Relaxed surfaces of Ti2AlFe3 (P63/mmc)

Miller indices refer to the conventional cell with roughly a = 4.9 Å, c = 7.9 Å. A slab's termination, or an adsorbate's site, needn't be the most stable one. Unless it was free, the lattice is the bulk crystal's, which may come from another functional.

A (0001) slab (8 Al, 24 Fe and 16 Ti atoms, net moment 29.4 μB), relaxed in r2SCAN:
48
Lattice="4.8423 0 0 0 8.3871 0 0 0 30.6819" pbc="T T F"
Al 0 8.377 7.28
Ti 2.421 1.366 8.072
Ti 0 5.617 8.092
Fe 0 1.44 9.306
Fe 1.192 3.498 9.31
Fe 3.65 3.498 9.31
Fe 2.421 5.607 9.331
Fe 1.238 7.661 9.328
Fe 3.605 7.661 9.328
Ti 2.421 1.396 10.855
Ti 0 5.591 10.861
Al 0 0.002 11.337
Al 2.421 4.188 11.354
Ti 0 2.791 11.876
Ti 2.421 6.987 11.874
Fe 1.245 0.718 13.337
Fe 3.597 0.718 13.337
Fe 2.421 2.751 13.343
Fe 1.173 4.913 13.344
Fe 3.669 4.913 13.344
Fe 0 6.947 13.343
Ti 0 2.799 14.832
Ti 2.421 6.987 14.834
Al 0 0.002 15.341
Al 2.421 4.192 15.341
Ti 2.421 1.394 15.85
Ti 0 5.593 15.848
Fe 0 1.442 17.339
Fe 1.176 3.476 17.344
Fe 3.666 3.476 17.344
Fe 2.421 5.634 17.339
Fe 1.248 7.667 17.337
Fe 3.594 7.667 17.337
Ti 2.421 1.402 18.806
Ti 0 5.594 18.808
Al 0 0.005 19.328
Al 2.421 4.192 19.345
Ti 0 2.798 19.827
Ti 2.421 6.99 19.821
Fe 1.229 0.695 21.372
Fe 3.613 0.695 21.372
Fe 2.421 2.754 21.376
Fe 1.183 4.919 21.354
Fe 3.659 4.919 21.354
Fe 0 6.974 21.351
Ti 0 2.828 22.61
Ti 2.421 6.964 22.59
Al 2.421 4.204 23.401

A (0001) slab (4 Al, 12 Fe and 8 Ti atoms, net moment 15.6 μB), relaxed in r2SCAN with the first 8 atoms held:
24
Lattice="4.8423 0 0 -2.4212 4.1936 0 0 0 29.2052" pbc="T T F"
Ti 2.421 1.398 12.822
Al 0 0 13.343
Ti 0 2.796 13.864
Fe 1.248 0.721 15.341
Fe 3.594 0.721 15.341
Fe 2.421 2.752 15.341
Ti 0 2.796 16.818
Al 0 0 17.339
Fe 1.238 0.715 7.387
Fe 3.604 0.715 7.387
Fe 2.421 2.764 7.387
Ti 0 2.796 8.759
Al 0 0 9.376
Ti 2.421 1.398 9.86
Fe 0 1.442 11.348
Fe -1.172 3.473 11.348
Fe 1.172 3.473 11.348
Ti 2.421 1.398 17.833
Fe 0 1.425 19.346
Fe -1.187 3.481 19.346
Fe 1.187 3.481 19.346
Ti 2.421 1.398 20.765
Al 0 0 21.516
Ti 0 2.796 21.551

A (11-20) slab (10 Al, 30 Fe and 20 Ti atoms, net moment 39.1 μB), relaxed in r2SCAN:
60
Lattice="7.9909 0 0 0 8.3871 0 0 0 26.7302" pbc="T T F"
Fe 1.998 3.773 7.432
Fe 5.993 4.614 7.432
Al 0 0 8.469
Al 3.995 0 8.469
Fe 1.998 1.462 8.662
Ti 4.494 2.819 8.657
Ti 7.493 2.819 8.657
Ti 0.498 5.568 8.657
Ti 3.497 5.568 8.657
Fe 5.993 6.926 8.662
Fe 5.993 0.735 9.692
Fe 1.998 3.498 9.705
Fe 5.993 4.889 9.705
Fe 1.998 7.652 9.692
Ti 0.519 1.389 10.94
Ti 3.477 1.389 10.94
Fe 5.993 2.739 10.947
Fe 1.998 5.648 10.947
Ti 4.514 6.998 10.94
Ti 7.472 6.998 10.94
Al 0 4.194 10.995
Al 3.995 4.194 10.995
Fe 5.993 0.712 12.1
Fe 1.998 7.675 12.1
Fe 1.998 3.472 12.206
Fe 5.993 4.915 12.206
Al 0 0 13.365
Al 3.995 0 13.365
Fe 1.998 1.442 13.365
Ti 4.517 2.781 13.365
Ti 7.47 2.781 13.365
Ti 0.521 5.606 13.365
Ti 3.474 5.606 13.365
Fe 5.993 6.945 13.365
Fe 1.998 3.472 14.524
Fe 5.993 4.915 14.524
Fe 5.993 0.712 14.63
Fe 1.998 7.675 14.63
Al 0 4.194 15.736
Al 3.995 4.194 15.736
Ti 0.519 1.389 15.79
Ti 3.477 1.389 15.79
Fe 5.993 2.739 15.783
Fe 1.998 5.648 15.783
Ti 4.514 6.998 15.79
Ti 7.472 6.998 15.79
Fe 5.993 0.735 17.038
Fe 1.998 3.498 17.025
Fe 5.993 4.889 17.025
Fe 1.998 7.652 17.038
Fe 1.998 1.462 18.068
Ti 4.494 2.819 18.073
Ti 7.493 2.819 18.073
Ti 0.498 5.568 18.073
Ti 3.497 5.568 18.073
Fe 5.993 6.926 18.068
Al 0 0 18.262
Al 3.995 0 18.262
Fe 1.998 3.773 19.298
Fe 5.993 4.614 19.298

A (10-12) slab (8 Al, 24 Fe and 16 Ti atoms, net moment 32 μB), relaxed in r2SCAN:
48
Lattice="4.8423 0 0 0 11.5844 0 0 0 26.0611" pbc="T T F"
Ti 0 3.191 7.659
Fe 1.206 0.556 7.76
Fe 3.636 0.556 7.76
Fe 0 5.851 8.314
Ti 2.421 9.755 8.294
Al 0 8.289 8.523
Al 2.421 2.473 8.693
Fe 0 10.704 9.147
Ti 2.421 6.876 9.268
Fe 1.178 4.365 9.633
Fe 3.664 4.365 9.633
Ti 0 1.815 10.078
Ti 2.421 0.127 10.34
Fe 1.237 9.121 10.595
Fe 3.606 9.121 10.595
Ti 0 6.617 10.941
Fe 2.421 2.806 11.155
Al 2.421 5.235 11.569
Al 0 11.012 11.604
Fe 2.421 7.656 12.005
Ti 0 3.869 12.195
Fe 1.249 1.332 12.562
Fe 3.593 1.332 12.562
Ti 2.421 10.383 12.962
Ti 0 8.63 13.099
Fe 1.172 6.096 13.499
Fe 3.67 6.096 13.499
Ti 2.421 3.559 13.866
Fe 0 11.357 14.056
Al 0 2.193 14.492
Al 2.421 8.001 14.457
Fe 0 4.622 14.906
Ti 2.421 0.811 15.12
Fe 1.184 9.891 15.466
Fe 3.658 9.891 15.466
Ti 0 7.302 15.721
Ti 2.421 5.614 15.983
Fe 1.243 3.063 16.428
Fe 3.599 3.063 16.428
Ti 0 0.552 16.793
Fe 2.421 8.309 16.914
Al 0 4.955 17.368
Al 2.421 10.723 17.538
Fe 2.421 1.577 17.747
Ti 0 9.258 17.767
Fe 1.215 6.872 18.301
Fe 3.627 6.872 18.301
Ti 2.421 4.237 18.403

A (10-11) slab (6 Al, 18 Fe and 12 Ti atoms, net moment 24.5 μB), relaxed in r2SCAN with the first 12 atoms held:
36
Lattice="4.8423 0 0 2.4212 9.0245 0 0 0 25.221" pbc="T T F"
Fe 2.421 4.028 11.092
Ti 2.421 6.888 11.063
Al 2.421 1.589 11.44
Ti 4.842 5.315 11.817
Fe 4.842 8.175 11.788
Ti 4.842 0.478 12.436
Fe 1.173 3.023 13.007
Fe 3.67 3.023 13.007
Al 2.421 5.127 13.297
Fe 3.67 7.231 13.587
Fe 6.015 7.231 13.587
Ti 2.421 0.751 14.158
Fe 4.842 6.07 7.394
Ti 4.842 8.816 7.543
Al 4.842 3.437 7.624
Fe 4.842 1.007 8.004
Ti 2.421 7.232 8.202
Ti 2.421 2.473 8.783
Fe 3.603 4.932 9.233
Fe 6.082 4.932 9.233
Al 4.842 7.043 9.635
Fe 1.182 0.159 9.853
Fe 3.66 0.159 9.853
Ti 4.842 2.677 10.442
Ti 4.842 4.908 14.786
Fe 4.842 2.129 14.874
Al 2.421 8.699 15.074
Fe 2.421 6.275 15.501
Ti 2.421 3.379 15.684
Ti 4.842 7.588 16.053
Fe 1.234 1.035 16.716
Fe 3.608 1.035 16.716
Al 4.842 3.177 17.225
Fe 3.655 5.405 17.244
Fe 6.03 5.405 17.244
Ti 2.421 7.856 17.638

A (11-22) slab (10 Al, 30 Fe and 20 Ti atoms, net moment 40.4 μB), relaxed in r2SCAN:
60
Lattice="8.3871 0 0 0 9.3436 0 0 0 25.0532" pbc="T T F"
Fe 2.728 0.335 7.469
Al 4.225 2.211 8.229
Al 0.057 6.764 8.228
Ti 7.005 1.72 8.284
Ti 5.618 6.437 8.276
Fe 7.799 4.374 8.387
Fe 3.227 4.574 8.413
Fe 4.862 9.139 8.411
Fe 0.694 9.184 8.369
Ti 1.446 2.49 8.745
Ti 2.791 7.369 8.784
Fe 5.641 3.919 9.322
Fe 6.946 8.496 9.373
Ti 2.812 0.505 10.232
Ti 1.405 5.127 10.212
Fe 3.481 3.221 10.433
Fe 7.657 3.24 10.393
Fe 0.708 7.86 10.446
Fe 4.926 7.929 10.425
Al 8.386 0.87 10.499
Al 4.193 5.576 10.475
Ti 5.591 1.361 10.72
Ti 6.987 6.012 10.723
Fe 1.441 2.623 11.49
Fe 2.75 7.303 11.503
Ti 5.583 3.882 12.258
Ti 6.987 8.544 12.255
Fe 3.48 2.014 12.479
Al 0 4.325 12.527
Fe 0.722 6.675 12.484
Al 4.194 8.996 12.527
Fe 7.665 1.975 12.569
Fe 4.907 6.635 12.574
Ti 1.4 0.105 12.798
Ti 2.804 4.767 12.795
Fe 5.637 1.346 13.55
Fe 6.946 6.026 13.563
Ti 1.401 2.637 14.33
Ti 2.796 7.288 14.334
Fe 3.462 0.72 14.628
Fe 7.679 0.789 14.607
Al 4.194 3.073 14.578
Fe 4.906 5.428 14.62
Al 0.001 7.779 14.554
Fe 0.73 5.409 14.66
Ti 6.982 3.522 14.842
Ti 5.575 8.144 14.821
Fe 1.442 0.153 15.68
Fe 2.746 4.731 15.731
Ti 5.596 1.28 16.269
Ti 6.941 6.159 16.308
Fe 5.16 4.075 16.64
Fe 3.525 8.853 16.642
Fe 0.588 4.275 16.667
Fe 7.693 8.809 16.684
Al 8.33 1.886 16.825
Ti 2.769 2.212 16.777
Al 4.162 6.438 16.824
Ti 1.383 6.929 16.769
Fe 5.659 8.314 17.584

A (10-10) slab (12 Al, 36 Fe and 24 Ti atoms, net moment 46.1 μB), relaxed in r2SCAN:
72
Lattice="7.9909 0 0 0 9.6846 0 0 0 27.2807" pbc="T T F"
Al 0.037 0.001 7.367
Al 3.958 0.001 7.367
Fe 5.993 1.18 8.133
Fe 5.993 8.505 8.133
Fe 5.993 3.646 8.189
Fe 5.993 6.041 8.188
Fe 1.998 0.001 8.728
Fe 1.998 4.84 8.72
Ti 0.503 2.357 8.836
Ti 3.493 2.357 8.836
Ti 0.502 7.329 8.834
Ti 3.493 7.329 8.834
Fe 5.993 2.409 10.107
Ti 4.497 4.842 10.136
Ti 7.489 4.842 10.136
Fe 5.993 7.276 10.107
Ti 4.509 0 10.191
Ti 7.478 0 10.191
Fe 1.998 1.175 10.798
Fe 1.998 3.665 10.768
Fe 1.998 6.019 10.763
Fe 1.998 8.507 10.793
Al 0.002 2.427 11.561
Al 3.994 2.427 11.561
Al 0 7.258 11.556
Al 3.996 7.258 11.556
Fe 5.993 1.175 12.286
Fe 5.993 3.67 12.265
Fe 5.993 6.01 12.264
Fe 5.993 8.516 12.284
Ti 0.526 0.001 12.943
Ti 3.47 0.001 12.943
Ti 0.52 4.841 12.934
Ti 3.476 4.841 12.934
Fe 1.998 2.423 12.98
Fe 1.998 7.261 12.97
Fe 5.993 0.003 14.311
Ti 4.515 2.422 14.347
Ti 7.471 2.422 14.347
Fe 5.993 4.84 14.3
Ti 4.521 7.262 14.338
Ti 7.465 7.262 14.338
Fe 1.998 1.253 15.017
Fe 1.998 3.593 15.015
Fe 1.998 6.089 14.995
Fe 1.998 8.432 14.996
Al 0 0.005 15.724
Al 3.995 0.005 15.724
Al 3.997 4.837 15.72
Al 7.989 4.837 15.72
Fe 5.993 1.244 16.517
Fe 5.993 3.599 16.513
Fe 5.993 6.088 16.483
Fe 5.993 8.441 16.488
Ti 0.502 2.421 17.145
Ti 3.494 2.421 17.145
Ti 0.513 7.263 17.09
Ti 3.482 7.263 17.09
Fe 1.998 4.854 17.174
Fe 1.998 9.672 17.174
Ti 4.498 4.907 18.444
Ti 7.488 4.907 18.444
Ti 4.498 9.619 18.447
Ti 7.489 9.619 18.447
Fe 5.993 2.423 18.56
Fe 5.993 7.262 18.552
Fe 1.998 1.223 19.093
Fe 1.998 3.618 19.092
Fe 1.998 6.084 19.147
Fe 1.998 8.443 19.148
Al 4.033 7.263 19.914
Al 7.954 7.263 19.914

A (10-13) slab (10 Al, 30 Fe and 20 Ti atoms, net moment 40.2 μB), relaxed in r2SCAN with the first 20 atoms held:
60
Lattice="4.8423 0 0 2.4212 14.904 0 0 0 25.7314" pbc="T T F"
Ti 2.421 10.464 10.788
Fe 3.594 13.044 10.898
Fe 6.091 13.044 10.898
Ti 2.421 0.683 11.032
Fe 4.842 4.43 11.636
Al 2.421 7.824 11.847
Fe 4.842 11.218 12.058
Ti 4.842 0.062 12.661
Fe 1.248 2.605 12.795
Fe 3.594 2.605 12.795
Ti 2.421 5.185 12.906
Ti 4.842 6.924 13.036
Al 4.842 13.506 12.971
Fe 3.67 9.504 13.147
Fe 6.015 9.504 13.147
Ti 2.421 12.047 13.281
Fe 2.421 0.89 13.885
Al 4.842 4.284 14.095
Fe 2.421 7.679 14.306
Ti 4.842 11.426 14.91
Al 2.421 14.84 7.295
Fe 2.421 3.317 7.603
Al 2.421 5.669 8.325
Fe 3.622 9.639 8.324
Fe 6.063 9.639 8.324
Ti 4.842 7.18 8.375
Ti 2.421 12.338 8.542
Ti 4.842 14.079 8.568
Fe 1.237 1.623 8.664
Fe 3.605 1.623 8.664
Ti 4.842 4.156 8.786
Fe 2.421 7.941 9.371
Al 4.842 11.4 9.55
Fe 2.421 14.746 9.807
Ti 2.421 3.6 10.393
Fe 1.187 6.13 10.515
Fe 3.655 6.13 10.515
Al 4.842 2.135 10.734
Ti 4.842 8.759 10.736
Fe 3.599 13.961 15.041
Fe 6.086 13.961 15.041
Ti 4.842 1.634 15.164
Ti 2.421 3.342 15.21
Al 2.421 9.994 15.201
Fe 1.234 5.98 15.422
Fe 3.608 5.98 15.422
Ti 4.842 8.518 15.538
Fe 2.421 12.278 16.231
Al 2.421 0.689 16.406
Fe 4.842 4.174 16.571
Ti 2.421 7.971 17.165
Fe 3.675 10.478 17.27
Fe 6.01 10.478 17.27
Ti 4.842 12.902 17.334
Ti 2.421 14.587 17.364
Fe 1.205 2.471 17.604
Fe 3.637 2.471 17.604
Ti 2.421 4.944 17.556
Al 4.842 6.455 17.606
Fe 4.842 8.793 18.346

A (11-21) slab (10 Al, 30 Fe and 20 Ti atoms, net moment 40.2 μB), relaxed in r2SCAN with the first 21 atoms held:
60
Lattice="8.3871 0 0 4.1936 8.3497 0 0 0 26.2495" pbc="T T F"
Ti 2.796 1.921 11.254
Al 8.387 2.42 11.405
Ti 5.591 2.918 11.556
Fe 4.914 0.168 11.948
Fe 0.721 0.146 12.02
Fe 9.829 4.332 11.984
Ti 5.591 5.745 12.412
Al 8.387 6.243 12.564
Ti 11.183 6.742 12.715
Fe 3.473 3.992 13.107
Fe 6.946 8.155 13.143
Fe 7.666 3.97 13.179
Ti 6.989 1.219 13.571
Al 4.194 1.718 13.722
Ti 1.398 2.216 13.873
Fe 5.635 3.63 14.301
Fe 4.914 7.815 14.265
Fe 9.108 7.793 14.338
Ti 9.785 5.043 14.73
Al 4.194 5.541 14.881
Ti 6.989 6.04 15.032
Fe 9.803 5.508 7.448
Fe 8.889 1.809 7.529
Al 8.381 7.549 7.871
Ti 5.572 7.152 7.981
Ti 11.185 8.119 8.259
Fe 7.691 5.255 8.48
Fe 3.457 5.453 8.492
Fe 2.712 1.088 8.567
Al 4.187 3.079 8.959
Ti 6.965 2.664 9.065
Ti 9.796 3.587 9.227
Fe 0.684 0.849 9.605
Fe 4.919 0.812 9.607
Fe 5.627 5.017 9.641
Ti 9.792 6.419 10.119
Al 4.192 6.925 10.323
Ti 6.999 7.426 10.416
Fe 6.928 0.511 10.827
Fe 3.474 4.63 10.834
Fe 7.66 4.693 10.772
Fe 3.466 3.261 15.529
Fe 7.666 3.319 15.467
Fe 11.127 7.442 15.454
Ti 2.806 0.534 15.867
Al 8.39 1.032 15.989
Ti 5.612 1.514 16.141
Fe 9.822 2.914 16.713
Fe 4.908 7.104 16.675
Fe 9.09 7.125 16.677
Ti 5.607 4.407 16.963
Ti 2.772 5.253 17.211
Al 8.377 4.841 17.354
Fe 7.382 2.498 17.753
Fe 3.611 2.776 17.829
Fe 6.916 6.849 17.778
Ti 11.191 8.06 17.972
Ti 1.444 0.83 18.304
Al 4.254 0.457 18.375
Fe 4.661 6.134 18.74

A (20-21) slab (12 Al, 36 Fe and 24 Ti atoms, net moment 48 μB), relaxed in r2SCAN with the first 26 atoms held:
72
Lattice="4.8423 0 0 2.4212 16.5229 0 0 0 26.3985" pbc="T T F"
Ti 4.842 6.516 10.936
Al 2.421 2.8 11.406
Ti 2.421 15.608 11.877
Fe 3.67 8.78 12.23
Fe 6.015 8.78 12.23
Ti 4.842 11.388 12.215
Fe 2.421 0.502 12.294
Al 2.421 6.665 12.42
Fe 2.421 12.828 12.547
Ti 4.842 1.942 12.626
Fe 1.173 4.55 12.61
Fe 3.67 4.55 12.61
Ti 4.842 14.245 12.964
Al 2.421 10.53 13.434
Ti 4.842 6.814 13.905
Ti 2.421 2.595 14.243
Fe 2.421 8.231 14.322
Fe 3.67 16.509 14.258
Fe 6.015 16.509 14.258
Al 2.421 14.394 14.448
Fe 4.842 4.034 14.575
Fe 3.67 12.279 14.639
Fe 6.015 12.279 14.639
Ti 4.842 9.671 14.654
Ti 2.421 5.451 14.992
Al 4.842 1.736 15.463
Al 4.842 3.704 7.344
Ti 2.421 0.187 7.955
Fe 4.842 1.424 8.189
Al 4.842 7.653 8.192
Fe 3.563 9.817 8.266
Fe 6.121 9.817 8.266
Ti 2.421 12.482 8.302
Fe 4.842 13.971 8.442
Ti 2.421 3.046 8.637
Fe 1.178 5.508 8.612
Fe 3.664 5.508 8.612
Ti 2.421 15.344 8.973
Al 4.842 11.615 9.364
Ti 2.421 7.81 9.724
Fe 1.181 1.055 10.177
Fe 3.661 1.055 10.177
Ti 4.842 3.617 10.232
Fe 4.842 9.259 10.238
Al 4.842 15.457 10.423
Fe 2.421 5.082 10.52
Ti 2.421 10.709 10.605
Fe 3.595 13.342 10.571
Fe 6.09 13.342 10.571
Ti 4.842 14.543 15.937
Fe 1.249 7.721 16.304
Fe 3.593 7.721 16.304
Ti 2.421 10.357 16.265
Fe 2.421 15.97 16.346
Al 4.842 5.607 16.445
Ti 2.421 0.908 16.635
Fe 4.842 11.813 16.636
Fe 1.245 3.473 16.699
Fe 3.598 3.473 16.699
Ti 2.421 13.256 17.139
Al 4.842 9.456 17.506
Ti 2.421 5.718 17.895
Ti 4.842 1.516 18.177
Fe 3.655 15.584 18.261
Fe 6.03 15.584 18.261
Fe 4.842 7.1 18.431
Ti 2.421 8.595 18.57
Fe 3.564 11.253 18.612
Fe 6.12 11.253 18.612
Fe 2.421 2.838 18.733
Al 4.842 13.423 18.678
Ti 4.842 4.304 18.851

A (20-23) slab (14 Al, 42 Fe and 28 Ti atoms, net moment 56.3 μB), relaxed in r2SCAN with the first 36 atoms held:
84
Lattice="4.8423 0 0 2.4212 20.3395 0 0 0 26.8546" pbc="T T F"
Fe 1.173 5.701 11.267
Fe 3.67 5.701 11.267
Fe 2.421 15.83 11.318
Al 2.421 18.291 11.421
Fe 4.842 0.413 11.524
Fe 3.594 10.542 11.576
Fe 6.091 10.542 11.576
Ti 4.842 3.23 12.018
Al 4.842 12.558 12.245
Ti 4.842 17.017 12.197
Ti 4.842 8.099 12.293
Ti 2.421 1.546 12.472
Fe 3.594 14.573 12.914
Fe 6.091 14.573 12.914
Fe 2.421 4.363 12.966
Al 2.421 6.825 13.069
Fe 2.421 9.286 13.172
Fe 3.67 19.415 13.223
Fe 6.015 19.415 13.223
Ti 2.421 12.103 13.666
Ti 4.842 5.551 13.845
Al 4.842 1.091 13.893
Ti 2.421 16.971 13.94
Ti 4.842 10.419 14.12
Fe 1.248 3.107 14.562
Fe 3.594 3.107 14.562
Fe 4.842 13.236 14.613
Al 4.842 15.697 14.716
Fe 4.842 18.159 14.819
Fe 1.173 7.948 14.871
Fe 3.67 7.948 14.871
Ti 2.421 0.636 15.313
Al 2.421 9.964 15.54
Ti 2.421 14.423 15.492
Ti 2.421 5.505 15.588
Ti 2.421 19.292 15.767
Ti 4.842 1.96 7.671
Ti 4.842 15.731 7.814
Al 2.421 0.578 7.952
Fe 4.842 18.464 8.102
Fe 2.421 3.117 8.22
Fe 3.636 13.108 8.305
Fe 6.049 13.108 8.305
Ti 2.421 5.81 8.898
Al 2.421 15.151 8.932
Ti 2.421 19.583 8.914
Ti 2.421 10.816 9.171
Ti 4.842 4.194 9.304
Fe 4.842 6.912 9.649
Fe 3.663 17.163 9.609
Fe 6.021 17.163 9.609
Al 4.842 9.373 9.653
Fe 1.187 1.661 9.903
Fe 3.656 1.661 9.903
Fe 4.842 11.866 9.877
Ti 4.842 14.69 10.388
Al 2.421 3.663 10.627
Ti 2.421 8.179 10.61
Ti 4.842 19.578 10.592
Ti 2.421 13.06 10.898
Fe 3.659 11.997 16.223
Fe 6.026 11.997 16.223
Fe 4.842 1.752 16.269
Al 4.842 4.207 16.359
Fe 4.842 6.688 16.497
Fe 3.6 16.831 16.523
Fe 6.084 16.831 16.523
Ti 4.842 9.435 16.902
Ti 2.421 2.958 17.11
Ti 4.842 14.421 17.216
Al 4.842 18.84 17.214
Ti 2.421 7.823 17.533
Fe 1.206 0.543 17.849
Fe 3.637 0.543 17.849
Fe 2.421 10.672 17.893
Fe 1.28 5.389 18.093
Fe 3.563 5.389 18.093
Al 2.421 13.143 18.146
Fe 2.421 15.573 18.052
Ti 2.421 18.285 18.334
Ti 4.842 11.766 18.558
Al 4.842 7.334 18.987
Fe 1.19 9.471 19.413
Fe 3.653 9.471 19.413

A (21-30) slab (14 Al, 42 Fe and 28 Ti atoms, net moment 56.2 μB), relaxed in r2SCAN:
84
Lattice="7.9909 0 0 0 12.8116 0 0 0 25.2668" pbc="T T F"
Fe 5.993 5.091 7.483
Ti 4.486 11.856 7.565
Ti 7.501 11.856 7.565
Fe 1.998 4.358 7.681
Al 0.012 9.092 7.836
Al 3.983 9.092 7.836
Fe 1.998 10.585 7.811
Fe 5.993 1.531 8.01
Fe 5.993 7.695 8.246
Fe 1.998 12.762 8.35
Ti 0.501 6.394 8.54
Ti 3.495 6.394 8.54
Fe 5.993 10.087 8.839
Ti 4.483 3.657 9.042
Ti 7.503 3.657 9.042
Fe 1.998 2.408 9.187
Fe 1.998 8.609 9.206
Al 0.007 0.943 9.454
Al 3.988 0.943 9.454
Fe 5.993 5.909 9.662
Fe 5.993 12.323 9.666
Fe 1.998 4.572 9.972
Ti 0.519 10.961 9.992
Ti 3.476 10.961 9.992
Fe 5.993 1.873 10.528
Ti 4.516 8.242 10.518
Ti 7.471 8.242 10.518
Fe 1.998 0.448 10.805
Fe 1.998 6.904 10.801
Al 4.005 5.497 11.09
Al 7.982 5.497 11.09
Fe 5.993 10.543 11.233
Fe 5.993 4.068 11.335
Fe 1.998 9.116 11.543
Ti 0.521 2.745 11.59
Ti 3.474 2.745 11.59
Fe 5.993 6.446 12.149
Ti 4.52 12.803 12.083
Ti 7.467 12.803 12.083
Fe 1.998 5.033 12.428
Fe 1.998 11.479 12.355
Al 0 10.066 12.633
Al 3.995 10.066 12.633
Fe 5.993 2.288 12.839
Fe 5.993 8.653 12.912
Fe 1.998 0.875 13.118
Ti 0.524 7.329 13.184
Ti 3.471 7.329 13.184
Ti 4.516 4.576 13.676
Ti 7.47 4.576 13.676
Fe 5.993 11.016 13.724
Fe 1.998 3.253 13.932
Fe 1.998 9.59 14.033
Al 0.009 1.824 14.177
Al 3.986 1.824 14.177
Fe 5.993 0.417 14.466
Fe 5.993 6.872 14.461
Fe 1.998 5.448 14.739
Ti 0.52 11.89 14.748
Ti 3.475 11.89 14.748
Fe 5.993 2.749 15.294
Ti 4.515 9.172 15.275
Ti 7.471 9.172 15.275
Fe 1.998 1.412 15.605
Fe 1.998 7.809 15.601
Al 4.003 6.378 15.812
Al 7.984 6.378 15.812
Fe 5.993 4.913 16.079
Fe 5.993 11.523 16.061
Ti 0.488 3.664 16.225
Ti 3.508 3.664 16.225
Fe 1.998 10.045 16.428
Ti 4.496 0.927 16.727
Ti 7.49 0.927 16.727
Fe 5.993 7.371 16.917
Fe 1.998 12.437 17.02
Fe 1.998 5.789 17.257
Al 4.007 11.04 17.431
Al 7.979 11.04 17.431
Fe 5.993 9.548 17.455
Fe 5.993 2.963 17.586
Ti 0.49 8.276 17.702
Ti 3.505 8.276 17.702
Fe 1.998 2.23 17.784

A (11-23) slab (12 Al, 36 Fe and 24 Ti atoms, net moment 49.1 μB), relaxed in r2SCAN with the first 29 atoms held:
72
Lattice="8.3871 0 0 4.1936 10.7988 0 0 0 25.4218" pbc="T T F"
Ti 2.796 6.299 10.808
Fe 5.635 2.806 10.905
Fe 4.914 8.18 10.933
Fe 9.108 8.231 10.877
Ti 6.989 10.113 11.003
Al 4.194 10.498 11.353
Ti 5.591 0.085 11.704
Fe 3.473 1.967 11.829
Fe 7.666 2.018 11.773
Fe 6.946 7.391 11.801
Ti 9.785 3.899 11.899
Al 4.194 4.285 12.249
Ti 6.989 4.67 12.599
Fe 1.442 1.178 12.697
Fe 4.914 6.603 12.669
Fe 9.108 6.552 12.725
Ti 11.183 8.484 12.794
Al 8.387 8.87 13.145
Ti 5.591 9.255 13.495
Fe 7.666 0.338 13.621
Fe 3.473 0.389 13.565
Fe 2.752 5.763 13.593
Ti 5.591 2.271 13.69
Al 8.387 2.656 14.041
Ti 2.796 3.042 14.391
Fe 4.914 4.923 14.516
Fe 9.108 4.974 14.461
Fe 9.829 10.348 14.489
Ti 6.989 6.856 14.586
Fe 0.653 0.628 7.431
Al 8.296 2.988 7.641
Ti 2.655 2.655 7.671
Fe 6.954 10.621 8.183
Ti 5.627 3.345 8.336
Fe 3.596 5.184 8.254
Fe 7.429 5.295 8.254
Ti 9.838 7.122 8.47
Al 4.259 7.553 8.523
Fe 9.805 4.477 9.023
Ti 7.024 7.988 9.109
Fe 9.098 9.735 9.081
Fe 4.962 9.848 9.118
Ti 7.069 0.913 9.243
Al 4.227 1.289 9.529
Ti 1.392 1.713 9.927
Fe 3.453 3.631 9.972
Fe 7.665 3.605 10.009
Fe 11.16 9.001 9.958
Ti 5.598 5.587 10.176
Al 8.39 5.905 10.468
Al 4.19 7.249 14.912
Ti 9.779 7.555 15.213
Fe 6.956 4.136 15.423
Fe 7.663 9.513 15.408
Fe 11.863 9.556 15.377
Ti 1.41 0.642 15.48
Al 4.234 1.039 15.903
Ti 7.067 1.435 16.156
Fe 9.167 3.291 16.259
Fe 4.882 3.419 16.28
Fe 5.624 8.714 16.32
Ti 2.755 5.242 16.383
Al 8.369 5.55 16.87
Ti 5.585 6.012 16.92
Fe 7.722 7.92 17.136
Ti 9.829 9.703 17.105
Fe 2.771 2.564 17.21
Fe 3.468 7.85 17.168
Ti 6.844 10.367 17.75
Al 4.102 10.181 17.757
Fe 0.677 1.709 17.933
Fe 9.83 7.257 18.007
